Relaxed structures from a DFT study of EtCOOH adsorbed on β-Si3N4(0001) with 6.0 F and 6.0 NH per nm²

They can include metastable forms and reference structures, such as a clean host or a free molecule. Learned potentials proposed many of the starting structures, and made any amorphous part.

A slab (C3F9H33N60O2Si45), relaxed in r2SCAN+rVV10 with the first 60 atoms held:
152
Lattice="13.1581 0 0 -6.5791 11.3953 0 0 0 29" pbc="T T F"
H 10.907 0.976 5
H 6.859 1.361 5
H 1.971 1.461 5
H 4.328 4.775 5
H 0.28 5.159 5
H 8.55 5.26 5
H -2.251 8.573 5
H 6.859 8.957 5
H 1.971 9.058 5
H 4.546 1.866 5.36
H -0.657 2.727 5.36
H 9.268 3.005 5.359
H -2.033 5.664 5.36
H 5.922 6.525 5.36
H 2.689 6.803 5.359
H 4.546 9.463 5.36
H -0.657 10.323 5.36
H -3.89 10.602 5.359
N 8.772 0 6.197
Si 10.487 0.212 6.197
Si 7.731 1.379 6.197
Si 1.52 2.207 6.197
N -0.203 2.392 6.197
N 4.609 2.426 6.197
N 8.752 2.779 6.197
N 2.193 3.798 6.197
Si 3.908 4.011 6.197
Si 1.152 5.177 6.197
Si 8.099 6.006 6.197
N -1.97 6.225 6.197
N 6.376 6.191 6.197
N 2.173 6.577 6.197
N -4.386 7.597 6.197
Si -2.672 7.809 6.197
Si 7.731 8.975 6.197
Si 1.52 9.804 6.197
N -0.203 9.989 6.197
N 4.609 10.023 6.197
N -4.406 10.375 6.197
N 4.386 0 7.649
N 10.985 1.02 7.649
N 1.97 1.372 7.649
N 6.782 1.406 7.649
Si 5.059 1.591 7.649
Si -1.152 2.42 7.649
Si 9.251 3.586 7.649
N -2.193 3.799 7.649
N 4.406 4.818 7.649
N 0.203 5.205 7.649
N 8.549 5.171 7.649
Si -1.52 5.389 7.649
Si 5.427 6.218 7.649
Si 2.672 7.384 7.649
N 4.386 7.597 7.649
N -2.173 8.617 7.649
N 1.97 8.969 7.649
N 6.782 9.003 7.649
Si 5.059 9.188 7.649
Si -1.152 10.017 7.649
Si -3.908 11.183 7.649
Si 10.486 0.2 9.092
Si 7.737 1.386 9.094
Si 1.51 2.209 9.094
N -0.218 2.387 9.102
N 4.624 2.416 9.102
N 8.754 2.795 9.102
N 2.195 3.797 9.106
Si 3.913 3.998 9.095
Si 1.163 5.183 9.092
Si 8.087 6.012 9.092
N -1.957 6.216 9.102
N 6.359 6.187 9.106
N 2.178 6.593 9.106
N -4.386 7.599 9.107
Si -2.668 7.8 9.093
Si 7.739 8.986 9.094
Si 1.506 9.806 9.094
N -0.219 9.981 9.101
N 4.62 10.01 9.106
N -4.404 10.392 9.102
N 2.191 11.394 9.106
N 10.948 1.026 10.535
N 1.983 1.394 10.542
N 6.795 1.385 10.543
N 4.379 4.813 10.545
N 0.218 5.171 10.536
N 8.571 5.201 10.536
N -2.197 8.618 10.543
N 1.976 8.992 10.546
N 6.799 8.98 10.544
N 4.386 0.001 10.642
Si 5.075 1.589 10.571
Si -1.169 2.406 10.562
Si 9.246 3.608 10.562
Si -1.498 5.381 10.561
Si 5.413 6.2 10.574
Si 2.661 7.402 10.575
Si 5.08 9.185 10.574
Si -1.164 10.009 10.567
Si -3.911 11.2 10.568
N -2.194 3.799 10.654
N 4.385 7.596 10.675
N -0.157 2.369 11.937
N 8.706 2.752 11.939
N 6.438 6.156 11.948
N -1.971 6.279 11.939
N 2.11 6.539 11.948
N 4.61 10.095 11.947
Si 10.463 0.229 11.98
Si 7.738 1.367 11.983
Si 1.526 2.216 11.985
N 4.591 2.469 11.955
Si 3.887 4.004 11.987
Si 1.151 5.144 11.982
Si 8.123 6.019 11.982
Si -2.69 7.806 11.974
Si 7.742 8.961 11.986
Si 1.528 9.825 11.986
N -0.157 9.987 11.953
N -4.436 10.338 11.951
N 8.771 0.004 12.134
N 2.19 3.791 12.141
N -4.381 7.598 12.14
H 4.494 1.867 12.775
H -0.628 2.587 12.806
H 9.147 3.038 12.804
H -1.947 5.751 12.802
H 5.971 6.4 12.813
H 2.562 6.813 12.811
H 4.629 9.57 12.812
H -0.62 10.413 12.752
H -3.91 10.595 12.783
F 10.925 1.069 13.256
F 1.958 1.403 13.28
F 6.824 1.376 13.285
F 4.345 4.862 13.255
F 0.189 5.13 13.257
F 8.62 5.2 13.258
F -2.206 8.585 13.291
F 6.782 8.935 13.261
F 2.029 9.002 13.259
O 4.395 0.116 13.9
H 5.28 2.665 14.823
H -1.943 9.481 14.903
H 3.53 2.524 15.033
C -2.001 11.346 15.091
C 4.492 2.433 15.539
O -1.858 10.129 15.625
C 4.671 1.041 16.115
H 4.529 3.18 16.332
H 5.639 0.928 16.613
H 3.925 0.818 16.884

A slab (C3F9H33N60O2Si45), relaxed in r2SCAN+rVV10 with the first 60 atoms held:
152
Lattice="13.1581 0 0 -6.5791 11.3953 0 0 0 29" pbc="T T F"
H 10.907 0.976 5
H 6.859 1.361 5
H 1.971 1.461 5
H 4.328 4.775 5
H 0.28 5.159 5
H 8.55 5.26 5
H -2.251 8.573 5
H 6.859 8.957 5
H 1.971 9.058 5
H 4.546 1.866 5.36
H -0.657 2.727 5.36
H 9.268 3.005 5.359
H -2.033 5.664 5.36
H 5.922 6.525 5.36
H 2.689 6.803 5.359
H 4.546 9.463 5.36
H -0.657 10.323 5.36
H -3.89 10.602 5.359
N 8.772 0 6.197
Si 10.487 0.212 6.197
Si 7.731 1.379 6.197
Si 1.52 2.207 6.197
N -0.203 2.392 6.197
N 4.609 2.426 6.197
N 8.752 2.779 6.197
N 2.193 3.798 6.197
Si 3.908 4.011 6.197
Si 1.152 5.177 6.197
Si 8.099 6.006 6.197
N -1.97 6.225 6.197
N 6.376 6.191 6.197
N 2.173 6.577 6.197
N -4.386 7.597 6.197
Si -2.672 7.809 6.197
Si 7.731 8.975 6.197
Si 1.52 9.804 6.197
N -0.203 9.989 6.197
N 4.609 10.023 6.197
N -4.406 10.375 6.197
N 4.386 0 7.649
N 10.985 1.02 7.649
N 1.97 1.372 7.649
N 6.782 1.406 7.649
Si 5.059 1.591 7.649
Si -1.152 2.42 7.649
Si 9.251 3.586 7.649
N -2.193 3.799 7.649
N 4.406 4.818 7.649
N 0.203 5.205 7.649
N 8.549 5.171 7.649
Si -1.52 5.389 7.649
Si 5.427 6.218 7.649
Si 2.672 7.384 7.649
N 4.386 7.597 7.649
N -2.173 8.617 7.649
N 1.97 8.969 7.649
N 6.782 9.003 7.649
Si 5.059 9.188 7.649
Si -1.152 10.017 7.649
Si -3.908 11.183 7.649
N 8.77 -0.001 9.106
Si 10.486 0.2 9.092
Si 7.737 1.386 9.094
Si 1.51 2.209 9.093
N -0.218 2.385 9.102
N 4.622 2.416 9.102
N 8.755 2.794 9.101
N 2.194 3.797 9.107
Si 3.912 3.999 9.094
Si 1.162 5.184 9.092
Si 8.088 6.012 9.091
N -1.957 6.215 9.102
N 6.359 6.187 9.106
N 2.179 6.593 9.106
N -4.386 7.6 9.105
Si -2.668 7.801 9.094
Si 7.739 8.986 9.094
Si 1.506 9.806 9.095
N -0.219 9.981 9.102
N 4.621 10.011 9.106
N -4.405 10.394 9.102
N 10.948 1.024 10.536
N 1.983 1.392 10.543
N 6.795 1.385 10.542
N 4.377 4.815 10.544
N 0.218 5.171 10.537
N 8.572 5.199 10.535
N -2.199 8.617 10.543
N 1.979 8.995 10.545
N 6.799 8.986 10.546
N 4.387 -0.001 10.642
Si 5.076 1.585 10.568
Si -1.171 2.405 10.561
Si 9.247 3.608 10.561
Si -1.499 5.383 10.562
Si 5.415 6.202 10.574
Si 2.663 7.406 10.574
Si 5.08 9.188 10.575
Si -1.162 10.004 10.571
Si -3.909 11.196 10.568
N -2.192 3.799 10.654
N 4.386 7.598 10.675
N -0.157 2.366 11.939
N 4.591 2.471 11.95
N 8.71 2.749 11.937
N 6.438 6.154 11.947
N -1.971 6.278 11.939
N 2.113 6.541 11.948
N 4.607 10.097 11.948
Si 10.458 0.23 11.982
Si 7.734 1.369 11.984
Si 1.525 2.225 11.974
Si 3.889 4.009 11.986
Si 1.15 5.15 11.982
Si 8.125 6.019 11.98
Si -2.685 7.81 11.983
Si 7.745 8.958 11.987
Si 1.524 9.824 11.988
N -0.158 9.981 11.955
N -4.432 10.337 11.954
N 8.766 0.006 12.142
N 2.191 3.794 12.14
N -4.382 7.596 12.134
H 4.548 1.885 12.78
H -0.625 2.608 12.802
H 9.135 3.047 12.805
H -1.941 5.755 12.805
H 5.974 6.402 12.812
H 2.557 6.823 12.813
H 4.62 9.568 12.811
H -0.634 10.352 12.778
H -3.84 10.532 12.759
F 10.926 1.069 13.257
F 1.958 1.417 13.291
F 6.814 1.404 13.281
F 4.347 4.852 13.261
F 0.193 5.129 13.259
F 8.621 5.198 13.256
F -2.218 8.596 13.284
F 6.781 8.935 13.259
F 2.037 8.999 13.256
O -2.096 11.333 13.9
H 2.713 0.944 14.923
H -0.372 9.34 14.898
H 0.492 10.881 14.955
C 4.327 0.006 15.105
C -0.091 10.172 15.542
O 3.267 0.611 15.651
C -1.318 10.841 16.134
H 0.549 9.785 16.334
H -1.903 10.149 16.748
H 5.527 0.268 16.805

A slab (C3F9H33N60O2Si45), relaxed in r2SCAN+rVV10 with the first 60 atoms held:
152
Lattice="13.1581 0 0 -6.5791 11.3953 0 0 0 29" pbc="T T F"
H 10.907 0.976 5
H 6.859 1.361 5
H 1.971 1.461 5
H 4.328 4.775 5
H 0.28 5.159 5
H 8.55 5.26 5
H -2.251 8.573 5
H 6.859 8.957 5
H 1.971 9.058 5
H 4.546 1.866 5.36
H -0.657 2.727 5.36
H 9.268 3.005 5.359
H -2.033 5.664 5.36
H 5.922 6.525 5.36
H 2.689 6.803 5.359
H 4.546 9.463 5.36
H -0.657 10.323 5.36
H -3.89 10.602 5.359
N 8.772 0 6.197
Si 10.487 0.212 6.197
Si 7.731 1.379 6.197
Si 1.52 2.207 6.197
N -0.203 2.392 6.197
N 4.609 2.426 6.197
N 8.752 2.779 6.197
N 2.193 3.798 6.197
Si 3.908 4.011 6.197
Si 1.152 5.177 6.197
Si 8.099 6.006 6.197
N -1.97 6.225 6.197
N 6.376 6.191 6.197
N 2.173 6.577 6.197
N -4.386 7.597 6.197
Si -2.672 7.809 6.197
Si 7.731 8.975 6.197
Si 1.52 9.804 6.197
N -0.203 9.989 6.197
N 4.609 10.023 6.197
N -4.406 10.375 6.197
N 4.386 0 7.649
N 10.985 1.02 7.649
N 1.97 1.372 7.649
N 6.782 1.406 7.649
Si 5.059 1.591 7.649
Si -1.152 2.42 7.649
Si 9.251 3.586 7.649
N -2.193 3.799 7.649
N 4.406 4.818 7.649
N 0.203 5.205 7.649
N 8.549 5.171 7.649
Si -1.52 5.389 7.649
Si 5.427 6.218 7.649
Si 2.672 7.384 7.649
N 4.386 7.597 7.649
N -2.173 8.617 7.649
N 1.97 8.969 7.649
N 6.782 9.003 7.649
Si 5.059 9.188 7.649
Si -1.152 10.017 7.649
Si -3.908 11.183 7.649
Si 10.486 0.2 9.092
Si 7.737 1.386 9.094
Si 1.51 2.209 9.094
N -0.218 2.387 9.102
N 4.624 2.416 9.102
N 8.754 2.795 9.102
N 2.195 3.797 9.106
Si 3.913 3.998 9.095
Si 1.163 5.183 9.092
Si 8.087 6.012 9.092
N -1.957 6.216 9.102
N 6.358 6.187 9.106
N 2.178 6.593 9.106
N -4.386 7.599 9.107
Si -2.668 7.8 9.093
Si 7.739 8.986 9.094
Si 1.506 9.806 9.094
N -0.219 9.981 9.102
N 4.62 10.01 9.106
N -4.404 10.392 9.102
N 2.191 11.394 9.106
N 10.948 1.025 10.535
N 1.983 1.394 10.542
N 6.795 1.384 10.543
N 4.378 4.813 10.545
N 0.218 5.171 10.536
N 8.571 5.2 10.536
N -2.197 8.618 10.543
N 1.976 8.992 10.546
N 6.799 8.98 10.544
N 4.386 0.001 10.642
Si 5.075 1.589 10.571
Si -1.169 2.406 10.562
Si 9.246 3.608 10.562
Si -1.497 5.381 10.561
Si 5.413 6.2 10.574
Si 2.661 7.403 10.575
Si 5.08 9.185 10.574
Si -1.163 10.009 10.568
Si -3.91 11.2 10.568
N -2.194 3.799 10.654
N 4.385 7.597 10.675
N -0.157 2.37 11.937
N 8.707 2.751 11.939
N 6.437 6.156 11.948
N -1.971 6.278 11.939
N 2.11 6.538 11.948
N 4.61 10.095 11.947
Si 10.462 0.229 11.98
Si 7.737 1.367 11.983
Si 1.526 2.215 11.985
N 4.593 2.469 11.955
Si 3.888 4.004 11.988
Si 1.151 5.144 11.982
Si 8.123 6.018 11.982
Si -2.69 7.805 11.974
Si 7.742 8.961 11.986
Si 1.528 9.825 11.987
N -0.158 9.986 11.954
N -4.436 10.337 11.95
N 8.77 0.004 12.134
N 2.191 3.791 12.142
N -4.381 7.598 12.14
H 4.507 1.871 12.778
H -0.627 2.588 12.806
H 9.145 3.038 12.805
H -1.946 5.751 12.802
H 5.971 6.401 12.813
H 2.562 6.814 12.811
H 4.627 9.57 12.812
H -0.622 10.403 12.758
H -3.908 10.594 12.781
F 10.925 1.069 13.256
F 1.957 1.401 13.281
F 6.823 1.378 13.284
F 4.346 4.861 13.256
F 0.19 5.129 13.257
F 8.62 5.2 13.259
F -2.206 8.585 13.291
F 6.783 8.935 13.261
F 2.029 9.002 13.259
O 4.392 0.115 13.901
H 5.259 2.619 14.884
H -2.123 9.473 14.92
H 3.494 2.565 14.975
C -2.132 11.34 15.104
C 4.414 2.43 15.545
O -2.095 10.119 15.648
C 4.484 1.033 16.134
H 4.432 3.177 16.338
H 5.396 0.884 16.72
H 3.662 0.84 16.83
